Relaxed structures from a DFT study of the aqueous cleavage of the Al-N bond of [Al(OH)3-NH2]⁻ (a cluster model of AlN in an alkali) by HF; 3 further explicit waters

They can include metastable forms and fragments. Learned potentials proposed many of the starting structures.

The reactants' complex (1 Al, 1 F, 12 H, 1 N and 6 O atoms, charge -1, singlet), relaxed in B3LYP-D4 in a continuum of water:
21
pbc="F F F"
O 0.855 -1.115 -0.936
Al -0.242 0.173 -1.419
O 0.447 1.725 -0.966
O -0.717 -0.028 -3.088
N -1.812 -0.037 -0.294
F -1.048 -0.086 2.33
O 0.86 1.604 1.782
O 0.031 -2.33 1.476
O 2.812 -0.212 0.853
H 1.167 -1.727 -1.617
H -0.03 2.523 -1.231
H -1.202 0.686 -3.522
H -2.304 -0.919 -0.473
H -1.571 -0.026 0.728
H 0.133 0.972 2.043
H 0.701 1.758 0.821
H 2.236 0.443 1.306
H 0.352 -2.007 0.606
H -0.375 -1.517 1.876
H 2.205 -0.587 0.175
H -2.497 0.709 -0.449

The products' complex (1 Al, 1 F, 12 H, 1 N and 6 O atoms, charge -1, singlet), relaxed in B3LYP-D4 in a continuum of water:
21
pbc="F F F"
O 1.221 -1.504 0.088
Al 0.609 -1.308 -1.555
O 0.642 0.346 -2.164
O -1.097 -1.75 -1.571
N 0.86 1.789 1.806
F 1.53 -2.317 -2.604
O -0.655 2.111 -0.496
O -2.414 0.028 0.093
O -0.662 -1.1 2.045
H 2.126 -1.225 0.279
H 1.495 0.705 -2.445
H -1.328 -2.643 -1.283
H 1.853 1.635 1.613
H 0.491 0.911 2.182
H 0.06 -1.271 1.391
H 0.811 2.484 2.553
H -0.096 2.063 0.333
H -1.88 0.839 -0.088
H -2.028 -0.635 -0.532
H -0.176 1.528 -1.137
H -1.36 -0.686 1.492

An intermediate (1 Al, 1 F, 12 H, 1 N and 6 O atoms, charge -1, singlet), relaxed in B3LYP-D4 in a continuum of water:
21
pbc="F F F"
O 1.512 0.061 1.873
Al 0.908 -0.458 0.247
O -0.07 -1.975 0.083
O 0.976 0.703 -1.138
N -0.878 0.471 0.774
F 2.459 -1.275 -0.19
O -1.281 0.539 -2.664
O -2.225 -1.844 -1.464
O 1.321 2.702 2.298
H 2.425 -0.214 2.033
H 0.463 -2.74 -0.171
H 1.756 0.572 -1.694
H -1.585 0.402 0.039
H -1.289 0.062 1.617
H -0.75 1.467 0.969
H -1.695 -0.271 -2.293
H -0.442 0.629 -2.142
H -2.986 -1.731 -0.876
H -1.432 -1.923 -0.854
H 1.409 1.721 2.133
H 1.406 3.103 1.421
